Relaxed structures from a DFT study of Al on Ga's site at the threading edge (a-type) dislocation in GaN (P63mc)

They can include metastable forms and reference structures, such as a clean host or a free molecule. Learned potentials proposed many of the starting structures, and made any amorphous part.

The defect in the dipole's cell (AlGa339N340, charge +2, net moment 2 μB), relaxed in r2SCAN:
680
Lattice="27.1054 0 -0.0001 1.511 27.6512 -0.0001 0 0 10.3674" pbc="T T T"
Ga 2.555 1.928 -0.001
Ga 9.427 1.94 -0.001
Ga 4.123 4.723 0.003
Ga 7.864 4.741 0.004
Ga 1.945 7.35 0
Ga 10.042 7.399 0
Ga 27.192 10.045 -0.001
Ga 11.897 10.132 -0.001
Ga 19.519 12.535 0
Ga 4.449 13.276 -0.001
Ga 7.516 13.296 -0.001
Ga 18.052 15.411 -0.001
Ga 15.08 15.663 -0.001
Ga 26.976 15.77 -0.001
Ga 12.082 15.866 0
Ga 2.891 15.979 0
Ga 9.048 16.021 0
Ga 5.968 16.063 -0.001
Ga 16.738 18.415 0.004
Ga 25.314 18.478 0.002
Ga 13.705 18.606 0.001
Ga 1.261 18.686 0
Ga 10.627 18.75 0
Ga 4.373 18.799 -0.001
Ga 7.507 18.819 -0.001
Ga 21.031 23.703 0.004
Ga 17.527 23.897 0.003
Ga 24.543 23.914 0.002
Ga 15.941 26.661 0
Ga 26.138 26.664 0
Ga 2.442 26.839 -0.001
Ga 12.554 26.835 -0.001
N 17.975 9.81 1.943
N 21.078 9.772 1.942
N 24.173 9.853 1.942
N 14.903 9.953 1.945
N 11.873 10.144 1.945
N 27.213 10.053 1.943
N 3.035 10.379 1.928
N 8.941 10.421 1.928
N 5.987 10.658 1.905
N 19.525 12.55 1.935
N 22.574 12.571 1.934
N 16.504 12.703 1.94
N 25.58 12.776 1.937
N 13.509 12.917 1.943
N 1.433 13.071 1.937
N 10.533 13.139 1.938
N 4.435 13.3 1.93
N 7.527 13.321 1.93
N 21.036 15.267 1.917
N 18.053 15.425 1.933
N 24.014 15.47 1.927
N 15.089 15.686 1.944
N 26.966 15.787 1.94
N 12.091 15.883 1.941
N 2.88 15.995 1.938
N 9.059 16.036 1.938
N 5.968 16.074 1.938
N 19.593 18.085 1.916
N 22.46 18.1 1.852
N 16.71 18.44 1.944
N 25.344 18.5 1.941
N 13.695 18.623 1.944
N 1.272 18.698 1.941
N 4.377 18.804 1.943
N 7.51 18.823 1.943
N 10.628 18.759 1.943
N 18.66 21.141 1.943
N 23.395 21.159 1.937
N 15.513 21.301 1.948
N 26.56 21.344 1.946
N 2.669 21.483 1.95
N 19.521 1.529 1.962
N 16.192 1.585 1.963
N 22.857 1.572 1.963
N 12.818 1.743 1.963
N 26.249 1.722 1.963
N 2.56 1.907 1.967
N 9.421 1.923 1.968
N 5.995 2.084 1.975
N 17.88 4.276 1.957
N 21.165 4.261 1.957
N 24.474 4.332 1.958
N 14.584 4.369 1.959
N 0.732 4.491 1.963
N 11.24 4.532 1.964
N 4.17 4.707 1.975
N 7.815 4.726 1.976
N 19.523 7.005 1.95
N 22.736 7.026 1.951
N 16.319 7.071 1.952
N 25.961 7.141 1.953
N 13.114 7.211 1.955
N 2.102 7.357 1.959
N 9.881 7.41 1.96
N 5.213 7.798 1.967
N 6.778 7.809 1.967
N 12.326 21.446 1.95
N 9.117 21.536 1.951
N 5.896 21.55 1.95
N 21.031 23.635 1.984
N 17.524 23.874 1.97
N 24.545 23.888 1.968
N 14.143 24.059 1.96
N 27.95 24.078 1.959
N 4.196 24.221 1.958
N 10.812 24.208 1.959
N 7.507 24.266 1.958
N 19.351 26.458 1.97
N 22.713 26.458 1.969
N 15.944 26.632 1.965
N 26.136 26.63 1.964
N 2.441 26.811 1.962
N 12.556 26.812 1.963
N 5.831 26.964 1.965
N 9.181 26.965 1.965
Ga 17.85 0.675 2.59
Ga 21.192 0.673 2.59
Ga 14.473 0.824 2.591
Ga 24.583 0.82 2.591
Ga 0.886 0.996 2.592
Ga 11.086 1 2.592
Ga 4.307 1.164 2.591
Ga 7.682 1.166 2.591
Ga 16.217 3.436 2.589
Ga 19.519 3.379 2.589
Ga 22.829 3.42 2.589
Ga 12.883 3.583 2.59
Ga 26.183 3.559 2.59
Ga 2.481 3.744 2.595
Ga 9.501 3.763 2.595
Ga 5.995 3.956 2.597
Ga 17.907 6.119 2.589
Ga 21.134 6.103 2.589
Ga 14.684 6.213 2.589
Ga 24.374 6.171 2.589
Ga 0.528 6.324 2.586
Ga 11.449 6.371 2.585
Ga 3.823 6.524 2.588
Ga 8.169 6.547 2.588
Ga 19.518 8.842 2.591
Ga 16.399 8.911 2.592
Ga 22.65 8.862 2.591
Ga 25.758 8.976 2.593
Ga 13.323 9.055 2.593
Ga 1.698 9.185 2.595
Ga 10.292 9.246 2.595
Ga 4.609 9.559 2.577
Ga 7.379 9.576 2.577
Ga 17.976 11.639 2.592
Ga 21.057 11.597 2.591
Ga 24.133 11.681 2.591
Ga 14.944 11.796 2.592
Ga 27.15 11.896 2.59
Ga 11.947 11.999 2.591
Ga 3.005 12.207 2.589
Ga 8.974 12.25 2.589
Ga 5.987 12.421 2.588
Ga 19.508 14.356 2.593
Ga 22.578 14.378 2.591
Ga 16.496 14.532 2.591
Ga 25.581 14.604 2.588
Ga 13.525 14.766 2.59
Ga 1.434 14.904 2.59
Ga 10.531 14.974 2.59
Ga 4.444 15.109 2.591
Ga 7.508 15.13 2.591
Ga 21.041 17.038 2.58
Ga 18.048 17.228 2.595
Ga 24.011 17.277 2.578
Ga 15.132 17.531 2.592
Ga 26.93 17.621 2.592
Ga 12.119 17.721 2.59
Ga 2.855 17.819 2.59
Ga 5.95 17.898 2.59
Ga 9.054 17.862 2.59
Ga 19.826 19.838 2.584
Ga 22.228 19.845 2.557
Ga 16.983 20.263 2.589
Ga 25.08 20.317 2.587
Ga 13.865 20.454 2.585
Ga 28.215 20.521 2.585
Ga 4.304 20.632 2.586
Ga 10.696 20.59 2.586
Ga 7.505 20.653 2.587
Ga 19.17 22.932 2.602
Ga 22.894 22.946 2.599
Ga 15.765 23.124 2.588
Ga 26.315 23.163 2.587
Ga 2.56 23.312 2.586
Ga 12.436 23.279 2.587
Ga 5.864 23.384 2.587
Ga 9.146 23.371 2.587
Ga 21.031 25.553 2.59
Ga 17.601 25.719 2.59
Ga 24.469 25.729 2.589
Ga 14.207 25.895 2.59
Ga 27.884 25.911 2.59
Ga 10.838 26.049 2.589
Ga 4.166 26.059 2.589
Ga 7.506 26.107 2.589
N 19.519 3.396 4.55
N 22.83 3.441 4.55
N 17.909 6.125 4.542
N 21.13 6.112 4.542
N 14.701 6.215 4.542
N 24.356 6.179 4.542
N 0.465 6.319 4.538
N 11.514 6.36 4.539
N 3.628 6.499 4.533
N 8.367 6.52 4.534
N 19.515 8.839 4.535
N 16.398 8.903 4.535
N 22.647 8.859 4.535
N 13.332 9.039 4.535
N 25.75 8.965 4.534
N 1.678 9.164 4.533
N 10.317 9.221 4.535
N 4.562 9.557 4.503
N 7.431 9.576 4.504
N 17.966 11.627 4.531
N 21.057 11.59 4.53
N 24.144 11.669 4.529
N 14.934 11.779 4.533
N 27.163 11.878 4.531
N 11.937 11.975 4.535
N 3.01 12.194 4.522
N 8.972 12.237 4.523
N 5.988 12.394 4.51
N 19.5 14.344 4.524
N 22.589 14.366 4.522
N 16.492 14.523 4.529
N 25.59 14.595 4.527
N 13.517 14.745 4.535
N 1.444 14.889 4.529
N 10.522 14.959 4.531
N 4.45 15.092 4.526
N 7.5 15.113 4.526
N 21.04 17.008 4.494
N 18.086 17.241 4.521
N 23.986 17.287 4.506
N 15.154 17.517 4.537
N 26.915 17.611 4.534
N 12.124 17.709 4.537
N 2.851 17.81 4.533
N 5.947 17.89 4.534
N 9.051 17.852 4.535
N 20.243 19.853 4.526
N 21.821 19.862 4.512
N 17.146 20.249 4.544
N 24.925 20.304 4.54
N 13.914 20.45 4.545
N 28.17 20.522 4.543
N 4.29 20.636 4.542
N 10.708 20.591 4.543
N 7.503 20.657 4.542
N 2.552 23.33 4.55
N 5.861 23.4 4.548
N 9.146 23.386 4.549
N 17.846 0.697 4.557
N 21.195 0.697 4.557
N 14.471 0.85 4.554
N 24.585 0.851 4.554
N 0.889 1.031 4.556
N 11.083 1.029 4.556
N 4.313 1.203 4.562
N 7.675 1.203 4.562
N 16.215 3.453 4.55
N 12.884 3.602 4.552
N 26.181 3.584 4.551
N 2.479 3.772 4.561
N 9.503 3.787 4.561
N 5.995 4.026 4.576
N 19.211 22.937 4.571
N 22.855 22.955 4.568
N 15.787 23.128 4.557
N 26.293 23.17 4.555
N 12.443 23.292 4.551
N 21.032 25.577 4.566
N 17.605 25.739 4.558
N 24.465 25.754 4.557
N 14.209 25.918 4.555
N 27.881 25.94 4.554
N 4.169 26.09 4.554
N 7.505 26.132 4.554
N 10.835 26.076 4.555
Ga 16.188 1.613 5.181
Ga 19.52 1.554 5.181
Ga 22.859 1.603 5.181
Ga 12.82 1.766 5.182
Ga 26.247 1.751 5.182
Ga 2.556 1.931 5.182
Ga 9.425 1.942 5.182
Ga 5.995 2.108 5.182
Ga 17.881 4.291 5.179
Ga 21.162 4.279 5.179
Ga 14.591 4.383 5.178
Ga 24.465 4.35 5.178
Ga 0.711 4.5 5.18
Ga 11.262 4.537 5.179
Ga 4.131 4.712 5.192
Ga 7.856 4.729 5.193
Ga 19.521 7.009 5.179
Ga 22.721 7.031 5.178
Ga 16.33 7.072 5.178
Ga 25.915 7.142 5.178
Ga 13.162 7.208 5.177
Ga 1.944 7.347 5.18
Ga 10.044 7.398 5.18
Ga 4.796 7.804 5.17
Ga 7.197 7.823 5.171
Ga 17.972 9.801 5.182
Ga 21.074 9.766 5.182
Ga 24.168 9.845 5.183
Ga 14.907 9.941 5.181
Ga 27.196 10.043 5.183
Ga 11.894 10.131 5.183
Ga 3.004 10.39 5.183
Ga 8.977 10.433 5.183
Ga 5.99 10.626 5.182
Ga 19.518 12.533 5.185
Ga 22.581 12.556 5.184
Ga 16.494 12.687 5.183
Ga 25.589 12.761 5.182
Ga 13.5 12.896 5.182
Ga 1.442 13.061 5.181
Ga 10.529 13.13 5.182
Ga 4.447 13.286 5.184
Ga 7.518 13.306 5.184
Ga 21.038 15.243 5.189
Ga 18.05 15.41 5.187
Ga 24.02 15.46 5.184
Ga 15.078 15.662 5.184
Ga 26.979 15.768 5.183
Ga 12.082 15.866 5.183
Ga 2.891 15.982 5.184
Ga 9.05 16.024 5.184
Ga 5.968 16.066 5.183
Ga 19.646 18.07 5.2
Ga 22.42 18.089 5.195
Ga 16.733 18.414 5.193
Ga 25.325 18.476 5.189
Ga 13.704 18.606 5.186
Ga 1.266 18.687 5.186
Ga 4.374 18.801 5.183
Ga 7.507 18.82 5.183
Ga 10.627 18.75 5.184
Ga 18.833 21.129 5.199
Ga 23.228 21.149 5.192
Ga 15.575 21.29 5.185
Ga 26.501 21.338 5.183
Ga 12.342 21.448 5.181
Ga 2.652 21.491 5.181
Ga 9.12 21.543 5.181
Ga 5.892 21.559 5.181
Ga 21.031 23.707 5.197
Ga 17.523 23.903 5.192
Ga 24.547 23.921 5.191
Ga 14.143 24.078 5.184
Ga 27.949 24.103 5.183
Ga 4.197 24.242 5.181
Ga 10.809 24.225 5.181
Ga 7.507 24.282 5.181
Ga 19.345 26.496 5.183
Ga 22.719 26.498 5.183
Ga 15.94 26.662 5.184
Ga 26.14 26.666 5.184
Ga 2.443 26.841 5.183
Ga 12.553 26.837 5.183
Ga 5.834 26.988 5.182
Ga 9.176 26.986 5.182
N 19.521 1.53 7.145
N 16.192 1.586 7.147
N 22.857 1.573 7.146
N 12.818 1.744 7.147
N 26.25 1.723 7.146
N 2.56 1.907 7.149
N 9.421 1.922 7.15
N 17.88 4.277 7.14
N 21.165 4.262 7.14
N 24.474 4.333 7.142
N 14.584 4.37 7.143
N 0.732 4.492 7.147
N 11.239 4.533 7.148
N 19.523 7.006 7.134
N 22.736 7.027 7.134
N 16.319 7.072 7.135
N 25.961 7.142 7.135
N 13.114 7.211 7.137
N 2.101 7.359 7.133
N 9.882 7.412 7.134
N 5.206 7.796 7.117
N 6.784 7.807 7.118
N 17.975 9.812 7.127
N 21.078 9.775 7.126
N 24.173 9.855 7.125
N 14.903 9.953 7.128
N 11.873 10.144 7.128
N 27.214 10.053 7.126
N 3.036 10.378 7.109
N 8.941 10.421 7.109
N 5.987 10.655 7.094
N 19.526 12.556 7.119
N 22.573 12.577 7.117
N 16.503 12.703 7.123
N 25.581 12.775 7.121
N 13.508 12.916 7.126
N 1.434 13.069 7.119
N 10.533 13.138 7.12
N 4.436 13.298 7.114
N 7.526 13.319 7.114
N 21.036 15.29 7.108
N 18.049 15.427 7.118
N 24.019 15.475 7.116
N 15.086 15.685 7.127
N 26.97 15.784 7.123
N 12.09 15.882 7.125
N 2.882 15.994 7.122
N 9.059 16.035 7.122
N 5.968 16.073 7.122
N 19.579 18.107 7.106
N 22.484 18.123 7.094
N 16.7 18.44 7.129
N 25.355 18.497 7.125
N 13.69 18.622 7.128
N 1.278 18.697 7.126
N 4.379 18.803 7.127
N 7.51 18.823 7.127
N 10.626 18.759 7.127
N 18.604 21.148 7.122
N 23.455 21.169 7.116
N 15.502 21.298 7.135
N 26.573 21.341 7.132
N 12.322 21.446 7.134
N 2.674 21.483 7.133
N 9.117 21.537 7.134
N 5.897 21.551 7.134
N 14.141 24.06 7.144
N 27.952 24.079 7.143
N 4.197 24.221 7.142
N 10.811 24.208 7.142
N 7.508 24.266 7.142
N 15.942 26.634 7.148
N 26.138 26.633 7.148
N 2.441 26.811 7.146
N 12.556 26.812 7.146
N 5.831 26.964 7.148
N 9.181 26.965 7.149
N 5.995 2.084 7.158
N 4.17 4.704 7.161
N 7.815 4.724 7.162
N 21.031 23.638 7.17
N 17.518 23.882 7.155
N 24.552 23.897 7.153
N 19.351 26.46 7.154
N 22.713 26.46 7.153
Ga 19.92 19.928 7.698
Ga 22.152 19.938 7.698
Ga 17.85 0.675 7.773
Ga 21.192 0.674 7.773
Ga 14.473 0.825 7.775
Ga 24.583 0.821 7.775
Ga 0.885 0.995 7.776
Ga 11.087 0.999 7.776
Ga 4.307 1.164 7.775
Ga 7.682 1.165 7.775
Ga 16.217 3.436 7.773
Ga 19.52 3.38 7.773
Ga 22.829 3.421 7.773
Ga 12.884 3.583 7.775
Ga 26.182 3.559 7.775
Ga 2.477 3.739 7.784
Ga 9.504 3.758 7.783
Ga 5.995 3.954 7.79
Ga 17.907 6.12 7.773
Ga 21.134 6.104 7.773
Ga 14.685 6.213 7.773
Ga 24.373 6.172 7.773
Ga 0.525 6.325 7.776
Ga 11.452 6.371 7.776
Ga 3.796 6.509 7.788
Ga 8.196 6.532 7.789
Ga 19.518 8.843 7.775
Ga 16.4 8.912 7.776
Ga 22.65 8.863 7.775
Ga 25.757 8.977 7.777
Ga 13.323 9.055 7.777
Ga 1.697 9.186 7.784
Ga 10.294 9.247 7.783
Ga 4.605 9.573 7.791
Ga 7.383 9.591 7.791
Ga 17.977 11.642 7.776
Ga 21.057 11.6 7.775
Ga 24.132 11.685 7.775
Ga 14.944 11.796 7.775
Ga 27.15 11.896 7.775
Ga 11.947 11.999 7.775
Ga 3.004 12.207 7.778
Ga 8.975 12.251 7.778
Ga 5.987 12.422 7.782
Ga 19.51 14.367 7.774
Ga 22.576 14.389 7.773
Ga 16.497 14.533 7.775
Ga 25.582 14.605 7.772
Ga 13.524 14.765 7.774
Ga 1.436 14.903 7.774
Ga 10.531 14.974 7.774
Ga 4.445 15.108 7.777
Ga 7.508 15.129 7.777
Ga 21.039 17.077 7.772
Ga 18.055 17.24 7.774
Ga 24.014 17.286 7.781
Ga 15.13 17.53 7.776
Ga 26.935 17.62 7.774
Ga 12.117 17.72 7.773
Ga 2.859 17.818 7.775
Ga 5.951 17.897 7.774
Ga 9.053 17.861 7.774
Ga 16.987 20.262 7.777
Ga 25.082 20.314 7.773
Ga 13.862 20.453 7.769
Ga 28.221 20.521 7.769
Ga 4.306 20.631 7.77
Ga 10.694 20.59 7.77
Ga 7.505 20.653 7.771
Ga 19.163 22.92 7.779
Ga 22.902 22.936 7.777
Ga 15.764 23.121 7.769
Ga 26.316 23.16 7.769
Ga 2.561 23.312 7.77
Ga 12.435 23.278 7.77
Ga 5.864 23.384 7.771
Ga 9.145 23.371 7.771
Ga 21.031 25.551 7.773
Ga 17.6 25.721 7.775
Ga 24.47 25.732 7.775
Ga 14.207 25.895 7.774
Ga 27.884 25.911 7.773
Ga 10.838 26.049 7.773
Ga 4.166 26.06 7.773
Ga 7.506 26.107 7.773
N 17.846 0.696 9.741
N 21.195 0.696 9.74
N 14.471 0.848 9.739
N 24.584 0.849 9.738
N 0.887 1.028 9.74
N 11.085 1.026 9.74
N 4.313 1.202 9.746
N 7.675 1.201 9.746
N 19.519 3.395 9.734
N 22.829 3.44 9.734
N 16.216 3.453 9.734
N 12.886 3.601 9.736
N 26.179 3.582 9.735
N 2.473 3.764 9.746
N 9.509 3.778 9.746
N 17.91 6.125 9.726
N 21.129 6.111 9.726
N 14.706 6.215 9.726
N 24.352 6.179 9.725
N 0.454 6.321 9.725
N 11.527 6.363 9.726
N 3.57 6.491 9.711
N 8.427 6.511 9.712
N 19.516 8.839 9.719
N 16.4 8.903 9.719
N 22.645 8.859 9.718
N 13.337 9.04 9.719
N 25.745 8.966 9.717
N 1.666 9.165 9.718
N 10.328 9.221 9.719
N 4.54 9.538 9.693
N 7.45 9.555 9.694
N 17.967 11.628 9.714
N 21.057 11.59 9.714
N 24.142 11.67 9.713
N 14.936 11.78 9.717
N 27.158 11.882 9.716
N 11.94 11.977 9.719
N 3.004 12.194 9.708
N 8.977 12.236 9.709
N 5.988 12.377 9.699
N 19.501 14.345 9.705
N 22.589 14.365 9.703
N 16.493 14.523 9.714
N 25.584 14.602 9.711
N 13.518 14.746 9.719
N 1.441 14.891 9.713
N 10.523 14.959 9.715
N 4.45 15.087 9.71
N 7.499 15.108 9.711
N 21.069 17.021 9.696
N 18.092 17.239 9.705
N 23.944 17.311 9.715
N 15.156 17.518 9.722
N 26.905 17.612 9.718
N 12.124 17.709 9.721
N 2.848 17.809 9.718
N 5.946 17.888 9.718
N 9.05 17.85 9.719
N 17.15 20.251 9.737
N 24.927 20.307 9.732
N 13.914 20.45 9.731
N 28.171 20.522 9.728
N 4.29 20.635 9.726
N 10.708 20.59 9.727
N 7.503 20.656 9.726
N 22.853 22.948 9.749
N 15.788 23.128 9.739
N 26.293 23.171 9.737
N 2.552 23.33 9.734
N 12.443 23.292 9.735
N 5.861 23.4 9.732
N 9.146 23.385 9.732
N 17.606 25.737 9.743
N 24.464 25.751 9.742
N 14.209 25.917 9.739
N 27.881 25.938 9.738
N 4.169 26.089 9.738
N 7.505 26.131 9.737
N 10.835 26.075 9.739
N 5.995 4.024 9.763
N 20.259 19.845 9.751
N 21.835 19.817 9.756
N 19.212 22.933 9.752
N 21.032 25.576 9.75
Ga 4.881 7.718 10.282
Ga 7.113 7.735 10.283
Al 22.401 18.087 10.348
Ga 16.189 1.612 10.365
Ga 19.52 1.554 10.364
Ga 22.859 1.602 10.364
Ga 26.246 1.75 10.366
Ga 12.82 1.765 10.366
Ga 5.995 2.11 10.366
Ga 17.881 4.291 10.362
Ga 21.162 4.278 10.363
Ga 14.592 4.383 10.362
Ga 24.464 4.35 10.362
Ga 0.709 4.502 10.361
Ga 11.264 4.539 10.361
Ga 19.521 7.009 10.362
Ga 22.72 7.031 10.362
Ga 16.333 7.072 10.362
Ga 25.91 7.142 10.361
Ga 13.166 7.208 10.361
Ga 17.973 9.802 10.365
Ga 21.074 9.766 10.365
Ga 24.165 9.846 10.366
Ga 14.91 9.942 10.365
Ga 3.007 10.381 10.365
Ga 8.973 10.422 10.365
Ga 5.989 10.587 10.355
Ga 22.58 12.558 10.366
Ga 16.495 12.688 10.366
Ga 25.585 12.766 10.365
Ga 13.502 12.897 10.365
Ga 1.44 13.062 10.365
Ga 10.529 13.129 10.366
Ga 21.039 15.247 10.361
Ga 24.013 15.471 10.36
Ga 19.652 18.082 10.356
Ga 18.864 21.112 10.366
Ga 23.202 21.128 10.356
Ga 15.58 21.289 10.361
Ga 26.498 21.338 10.361
Ga 12.343 21.448 10.365
Ga 2.652 21.49 10.364
Ga 9.12 21.542 10.365
Ga 5.891 21.558 10.364
Ga 14.145 24.077 10.366
Ga 27.948 24.102 10.366
Ga 4.196 24.241 10.365
Ga 10.81 24.225 10.365
Ga 7.507 24.282 10.365
Ga 19.345 26.495 10.366
Ga 22.719 26.497 10.366
Ga 5.834 26.987 10.365
Ga 9.176 26.986 10.365
